Relaxed structures: CuZnAlAs2

In CuZnAlAs2, every As atom was replaced by P, Sb or Bi. Each began in the structure of CuZnAlAs2, and the atoms and the lattice relaxed within its symmetry.

CuZnAlAs2 (Pmmm), unstable to distortion according to a learned potential, relaxed in PBE (Quantum ESPRESSO):
{"group": "Pmmm", "cell": {"a": 3.706, "b": 3.827, "c": 7.102}, "sites": [["Al", "1f", 0.5, 0.5, 0], ["As", "2r", 0, 0.5, 0.2532], ["Cu", "1h", 0.5, 0.5, 0.5], ["Zn", "1c", 0, 0, 0.5]]}

CuZnAlP2 (Pmmm), held on the lattice of CuZnAlAs2, relaxed in PBE (Quantum ESPRESSO):
{"group": "Pmmm", "cell": {"a": 3.706, "b": 3.825, "c": 7.102}, "sites": [["Al", "1f", 0.5, 0.5, 0], ["Cu", "1h", 0.5, 0.5, 0.5], ["P", "2r", 0, 0.5, 0.2639], ["Zn", "1c", 0, 0, 0.5]]}
